Relaxed structures: I-42d AgAlTe2(101) on Pm-3m CsHgF3(110)

2 cells of AgAlTe2(101) on 3 of CsHgF3(110), with [010] along [1-10]; the film is strained by +2.0% and +0.9% in the plane and −1.5% along its normal. The learned potential PET-MAD placed the film on the substrate, for up to three pairs of terminations. DFT then relaxed up to 6 Å on each side of the interface, with the rest of the substrate held and the rest of the film rigid, and the same atoms of each slab alone.

The interface (16 Ag, 16 Al, 21 Cs, 63 F, 21 Hg and 32 Te atoms), relaxed in r2SCAN+rVV10:
169
Lattice="0 6.4665 0 -13.7176 0 0 0 0 57.6" pbc="T T F"
F -11.434 4.933 7.023
F -6.861 4.933 7.023
F -2.289 4.933 7.023
Hg -11.43 3.244 8.246
Hg -6.857 3.244 8.246
Hg -2.285 3.244 8.246
F -13.715 2.889 8.336
F -9.143 2.889 8.336
F -4.57 2.889 8.336
Cs -9.147 6.312 8.309
Cs -4.574 6.312 8.309
Cs -0.002 6.312 8.309
F -11.43 1.606 9.658
F -6.858 1.606 9.658
F -2.285 1.606 9.658
F -11.436 4.86 10.041
F -6.863 4.86 10.041
F -2.291 4.86 10.041
F -13.713 0.113 11.497
Hg -11.428 0.057 11.502
F -9.14 0.113 11.497
Hg -6.856 0.057 11.502
F -4.568 0.113 11.497
Hg -2.283 0.057 11.502
Cs -13.716 3.266 11.495
Cs -9.143 3.266 11.495
Cs -4.571 3.266 11.495
F -11.431 1.617 13.112
F -6.859 1.617 13.112
F -2.286 1.617 13.112
F -11.431 4.85 13.112
F -6.859 4.85 13.112
F -2.286 4.85 13.112
Cs -9.145 0 14.729
Cs -4.572 0 14.729
Cs 0 0 14.729
Hg -11.431 3.233 14.729
F -9.145 3.233 14.729
Hg -6.859 3.233 14.729
F -4.572 3.233 14.729
Hg -2.286 3.233 14.729
F 0 3.233 14.729
F -11.431 1.617 16.345
F -6.859 1.617 16.345
F -2.286 1.617 16.345
F -11.431 4.85 16.345
F -6.859 4.85 16.345
F -2.286 4.85 16.345
Hg -11.431 0 17.962
F -9.145 0 17.962
Hg -6.859 0 17.962
F -4.572 0 17.962
Hg -2.286 0 17.962
F 0 0 17.962
Cs -9.145 3.233 17.962
Cs -4.572 3.233 17.962
Cs 0 3.233 17.962
F -11.431 1.617 19.579
F -6.859 1.617 19.579
F -2.286 1.617 19.579
F -11.431 4.85 19.579
F -6.859 4.85 19.579
F -2.286 4.85 19.579
Cs -9.145 0 21.195
Cs -4.572 0 21.195
Cs 0 0 21.195
Hg -11.431 3.233 21.195
F -9.145 3.233 21.195
Hg -6.859 3.233 21.195
F -4.572 3.233 21.195
Hg -2.286 3.233 21.195
F 0 3.233 21.195
F -11.431 1.617 22.812
F -6.859 1.617 22.812
F -2.286 1.617 22.812
F -11.431 4.85 22.812
F -6.859 4.85 22.812
F -2.286 4.85 22.812
F -4.516 6.421 24.247
Cs -4.596 3.26 24.267
F -9.193 6.394 24.296
Hg -6.864 0.052 24.423
Cs -9.091 3.212 24.361
Cs -0.029 3.19 24.436
F -0.018 6.301 24.41
Hg -11.447 6.376 24.417
Hg -2.28 6.417 24.459
F -11.49 1.523 25.948
F -2.181 1.602 26.002
F -6.917 1.671 26.044
F -6.853 5.001 26.058
F -11.44 4.609 26.255
F -2.268 4.769 26.41
F -4.658 3.182 27.046
Cs -4.572 0.288 27.145
F -8.876 3.248 27.287
Cs -9.185 6.459 27.252
Cs -0.065 0.189 27.395
Hg -11.183 3.033 27.83
Hg -6.827 3.473 27.977
Hg -2.667 3.285 28.074
F -0.063 3.586 28.369
F -7.159 0.958 29.143
F -12.342 5.334 29.679
F -1.352 5.305 29.681
Te -5.355 4.717 29.896
Al -0.09 4.197 30.005
Te -11.607 2.172 30.305
Te -2.297 2.026 30.464
Al -7.188 0.073 30.601
Te -9.192 4.934 30.824
Al -11.507 6.131 31.202
Al -4.412 3.03 31.681
Te -6.437 1.614 32.518
Te -13.369 4.855 32.527
Ag -1.749 0.085 32.953
Ag -8.744 3.226 33.025
Te -10.658 1.302 33.576
Te -3.76 4.679 33.63
Ag -12.572 3.013 34.512
Ag -5.815 6.265 34.551
Te -1.234 1.639 35.179
Te -8.092 4.872 35.179
Al -10.107 0.001 35.783
Al -3.248 3.234 35.783
Te -5.352 1.792 36.455
Te -12.211 5.025 36.455
Al -0.581 0.009 37.139
Al -7.44 3.242 37.139
Te -9.436 1.624 37.746
Te -2.577 4.857 37.746
Ag -11.594 3.227 38.504
Ag -4.735 6.46 38.504
Te -13.66 1.486 39.217
Te -6.801 4.719 39.217
Ag -2.029 3.203 39.929
Ag -8.888 6.436 39.929
Te -4.214 1.639 40.7
Te -11.072 4.872 40.7
Al -13.087 0.001 41.304
Al -6.228 3.234 41.304
Te -8.332 1.792 41.975
Te -1.474 5.025 41.975
Al -3.561 0.009 42.66
Al -10.42 3.242 42.66
Te -12.416 1.624 43.267
Te -5.557 4.857 43.267
Ag -0.856 3.227 44.024
Ag -7.715 6.46 44.024
Te -2.923 1.486 44.738
Te -9.781 4.719 44.738
Ag -5.009 3.203 45.45
Ag -11.868 6.436 45.45
Te -7.163 1.632 46.228
Te -0.304 4.865 46.228
Al -2.296 0.01 46.818
Al -9.154 3.243 46.818
Te -11.283 1.812 47.48
Te -4.424 5.045 47.48
Al -6.483 0.078 48.265
Al -13.342 3.311 48.265
Te -1.781 1.784 48.707
Te -8.64 5.018 48.707
Ag -4.431 2.825 49.082
Ag -11.29 6.058 49.082
Ag -7.282 3.023 49.77
Ag -0.423 6.256 49.77
Te -5.813 1.005 50.577
Te -12.672 4.238 50.577

The strained slab of I-42d AgAlTe2(101) alone (16 Ag, 16 Al and 32 Te atoms), relaxed in r2SCAN+rVV10:
64
Lattice="0 6.4665 0 -13.7176 0 0 0 0 34.56" pbc="T T F"
Te -11.899 1.681 6.858
Te -5.038 4.915 6.858
Te -2.39 1.713 7.824
Te -9.25 4.943 7.824
Al -0.076 2.809 8.113
Al -6.936 6.039 8.112
Al -11.21 0.003 8.708
Al -4.351 3.24 8.708
Te -6.491 1.75 9.401
Te -13.35 4.986 9.405
Ag -1.873 0.105 10.059
Ag -8.729 3.335 10.058
Te -10.664 1.467 10.834
Te -3.804 4.701 10.834
Ag -12.75 3.211 11.484
Ag -5.891 6.445 11.484
Te -1.192 1.631 12.305
Te -8.051 4.865 12.305
Al -3.206 3.226 12.909
Al -10.065 6.459 12.909
Te -5.311 1.784 13.58
Te -12.169 5.017 13.58
Al -0.539 0.001 14.264
Al -7.398 3.234 14.264
Te -9.394 1.616 14.872
Te -2.535 4.849 14.872
Ag -11.552 3.219 15.629
Ag -4.693 6.452 15.629
Te -13.618 1.478 16.343
Te -6.76 4.711 16.343
Ag -1.987 3.195 17.055
Ag -8.846 6.428 17.055
Te -4.172 1.631 17.826
Te -11.031 4.865 17.826
Al -6.186 3.226 18.43
Al -13.045 6.459 18.43
Te -8.291 1.784 19.101
Te -1.432 5.017 19.101
Al -3.52 0.001 19.785
Al -10.378 3.234 19.785
Te -12.374 1.616 20.392
Te -5.516 4.849 20.392
Ag -0.815 3.219 21.15
Ag -7.674 6.452 21.15
Te -2.881 1.478 21.863
Te -9.74 4.711 21.863
Ag -4.968 3.195 22.575
Ag -11.826 6.428 22.575
Te -7.121 1.624 23.353
Te -0.262 4.857 23.353
Al -2.254 0.002 23.943
Al -9.113 3.235 23.943
Te -11.242 1.804 24.606
Te -4.383 5.037 24.606
Al -6.441 0.07 25.391
Al -13.3 3.303 25.391
Te -1.739 1.777 25.833
Te -8.598 5.01 25.833
Ag -4.389 2.817 26.208
Ag -11.248 6.05 26.208
Ag -7.24 3.015 26.895
Ag -0.382 6.248 26.895
Te -5.771 0.997 27.702
Te -12.63 4.23 27.702

The interface (16 Ag, 16 Al, 21 Cs, 63 F, 21 Hg and 32 Te atoms), relaxed in r2SCAN+rVV10:
169
Lattice="0 6.4665 0 -13.7176 0 0 0 0 57.6" pbc="T T F"
F -11.434 4.933 6.769
F -6.861 4.933 6.769
F -2.289 4.933 6.769
Hg -11.43 3.244 7.992
Hg -6.857 3.244 7.992
Hg -2.285 3.244 7.992
F -13.715 2.889 8.082
F -9.143 2.889 8.082
F -4.57 2.889 8.082
Cs -9.147 6.312 8.055
Cs -4.574 6.312 8.055
Cs -0.002 6.312 8.055
F -11.43 1.606 9.404
F -6.858 1.606 9.404
F -2.285 1.606 9.404
F -11.436 4.86 9.787
F -6.863 4.86 9.787
F -2.291 4.86 9.787
F -13.713 0.113 11.243
Hg -11.428 0.057 11.248
F -9.14 0.113 11.243
Hg -6.856 0.057 11.248
F -4.568 0.113 11.243
Hg -2.283 0.057 11.248
Cs -13.716 3.266 11.24
Cs -9.143 3.266 11.24
Cs -4.571 3.266 11.24
F -11.431 1.617 12.858
F -6.859 1.617 12.858
F -2.286 1.617 12.858
F -11.431 4.85 12.858
F -6.859 4.85 12.858
F -2.286 4.85 12.858
Cs -9.145 0 14.475
Cs -4.572 0 14.475
Cs 0 0 14.475
Hg -11.431 3.233 14.475
F -9.145 3.233 14.475
Hg -6.859 3.233 14.475
F -4.572 3.233 14.475
Hg -2.286 3.233 14.475
F 0 3.233 14.475
F -11.431 1.617 16.091
F -6.859 1.617 16.091
F -2.286 1.617 16.091
F -11.431 4.85 16.091
F -6.859 4.85 16.091
F -2.286 4.85 16.091
Hg -11.431 0 17.708
F -9.145 0 17.708
Hg -6.859 0 17.708
F -4.572 0 17.708
Hg -2.286 0 17.708
F 0 0 17.708
Cs -9.145 3.233 17.708
Cs -4.572 3.233 17.708
Cs 0 3.233 17.708
F -11.431 1.617 19.325
F -6.859 1.617 19.325
F -2.286 1.617 19.325
F -11.431 4.85 19.325
F -6.859 4.85 19.325
F -2.286 4.85 19.325
Cs -9.145 0 20.941
Cs -4.572 0 20.941
Cs 0 0 20.941
Hg -11.431 3.233 20.941
F -9.145 3.233 20.941
Hg -6.859 3.233 20.941
F -4.572 3.233 20.941
Hg -2.286 3.233 20.941
F 0 3.233 20.941
F -11.431 1.617 22.558
F -6.859 1.617 22.558
F -2.286 1.617 22.558
F -11.431 4.85 22.558
F -6.859 4.85 22.558
F -2.286 4.85 22.558
F -9.181 0.095 24.011
Hg -6.844 0.044 24.123
F -4.525 0.025 24.133
Cs -9.158 3.249 24.062
Hg -11.458 0.027 24.17
Hg -2.273 0.009 24.223
F -0.014 0.029 24.225
Cs -0.02 3.244 24.22
Cs -4.519 3.254 24.167
F -6.838 4.816 25.553
F -11.467 4.816 25.689
F -2.273 1.758 25.752
F -6.862 1.592 25.876
F -2.272 4.851 25.927
F -11.448 1.587 26.006
Cs -9.159 6.278 26.93
F -9.082 3.18 27.055
Cs -4.618 0.04 27.186
F -13.637 3.111 27.415
F -4.675 3.121 27.372
Hg -6.879 3.296 27.378
Cs -13.69 6.39 27.359
Hg -11.357 3.211 27.527
Hg -2.255 3.192 27.589
F -6.951 5.165 28.54
F -2.331 1.133 28.627
F -11.35 4.964 28.801
Te -9.615 1.636 30.037
Te -2.924 4.66 30.011
Ag -8.122 5.929 30.406
Ag -1.635 2.339 30.508
Ag -11.01 5.882 30.946
Ag -4.336 2.804 31.44
Te -13.556 0.763 31.712
Te -6.838 4.039 31.828
Al -1.894 5.646 32.231
Al -8.939 2.507 32.355
Te -4.021 0.632 33.021
Te -10.996 4.029 33.006
Al -13.038 2.484 33.667
Al -6.199 5.747 33.708
Te -8.201 0.888 34.309
Te -1.321 4.087 34.282
Ag -3.481 2.517 35.059
Ag -10.34 5.75 35.059
Te -12.406 1.025 35.772
Te -5.547 4.258 35.772
Ag -7.634 2.541 36.484
Ag -0.775 5.774 36.484
Te -2.96 0.871 37.255
Te -9.818 4.104 37.255
Al -11.833 2.51 37.859
Al -4.974 5.743 37.859
Te -7.078 0.719 38.531
Te -0.22 3.952 38.531
Al -2.307 2.502 39.215
Al -9.166 5.735 39.215
Te -11.162 0.886 39.822
Te -4.303 4.12 39.822
Ag -6.461 2.517 40.58
Ag -13.32 5.75 40.58
Te -1.669 1.025 41.293
Te -8.527 4.258 41.293
Ag -10.614 2.541 42.005
Ag -3.755 5.774 42.005
Te -5.94 0.871 42.776
Te -12.799 4.104 42.776
Al -1.095 2.51 43.38
Al -7.954 5.743 43.38
Te -10.059 0.719 44.052
Te -3.2 3.952 44.052
Al -5.287 2.502 44.736
Al -12.146 5.735 44.736
Te -0.425 0.886 45.343
Te -7.283 4.12 45.343
Ag -9.437 2.52 46.143
Ag -2.579 5.753 46.143
Te -4.665 1.033 46.809
Te -11.524 4.266 46.809
Ag -13.452 2.404 47.597
Ag -6.593 5.637 47.597
Te -8.847 0.752 48.233
Te -1.988 3.985 48.233
Al -4.124 2.498 48.935
Al -10.983 5.732 48.935
Al -8.398 2.926 49.525
Al -1.539 6.159 49.525
Te -12.94 0.788 49.827
Te -6.081 4.022 49.827
Te -3.437 0.815 50.781
Te -10.296 4.049 50.781

The strained slab of I-42d AgAlTe2(101) alone (16 Ag, 16 Al and 32 Te atoms), relaxed in r2SCAN+rVV10:
64
Lattice="0 6.4665 0 -13.7176 0 0 0 0 34.56" pbc="T T F"
Te -9.559 1.499 6.857
Te -2.7 4.732 6.856
Ag -1.245 2.686 7.593
Ag -8.105 5.919 7.594
Ag -4.089 2.905 8.334
Ag -10.948 6.138 8.335
Te -13.595 0.739 8.72
Te -6.736 3.972 8.72
Al -8.877 2.425 9.164
Al -2.018 5.659 9.164
Te -4.07 0.701 9.947
Te -10.929 3.934 9.948
Al -13.06 2.504 10.614
Al -6.201 5.737 10.614
Te -8.193 0.887 11.216
Te -1.335 4.12 11.216
Ag -3.482 2.525 11.981
Ag -10.341 5.758 11.981
Te -12.408 1.033 12.694
Te -5.549 4.266 12.694
Ag -7.635 2.549 13.407
Ag -0.776 5.782 13.407
Te -2.961 0.879 14.177
Te -9.82 4.112 14.177
Al -11.834 2.518 14.782
Al -4.976 5.751 14.782
Te -7.08 0.727 15.453
Te -0.221 3.96 15.453
Al -2.309 2.51 16.137
Al -9.168 5.743 16.137
Te -11.164 0.895 16.744
Te -4.305 4.128 16.744
Ag -6.463 2.525 17.502
Ag -13.322 5.758 17.502
Te -1.67 1.033 18.215
Te -8.529 4.266 18.215
Ag -10.615 2.549 18.927
Ag -3.757 5.782 18.927
Te -5.942 0.879 19.698
Te -12.8 4.112 19.698
Al -1.097 2.518 20.302
Al -7.956 5.751 20.302
Te -10.06 0.727 20.974
Te -3.201 3.96 20.974
Al -5.289 2.51 21.658
Al -12.148 5.743 21.658
Te -0.426 0.895 22.265
Te -7.285 4.128 22.265
Ag -9.439 2.528 23.065
Ag -2.58 5.761 23.065
Te -4.666 1.041 23.732
Te -11.525 4.274 23.732
Ag -13.454 2.412 24.519
Ag -6.595 5.645 24.519
Te -8.849 0.76 25.156
Te -1.99 3.993 25.156
Al -4.125 2.506 25.857
Al -10.984 5.74 25.857
Al -8.399 2.934 26.448
Al -1.54 6.167 26.448
Te -12.942 0.796 26.749
Te -6.083 4.03 26.749
Te -3.438 0.823 27.703
Te -10.297 4.057 27.703
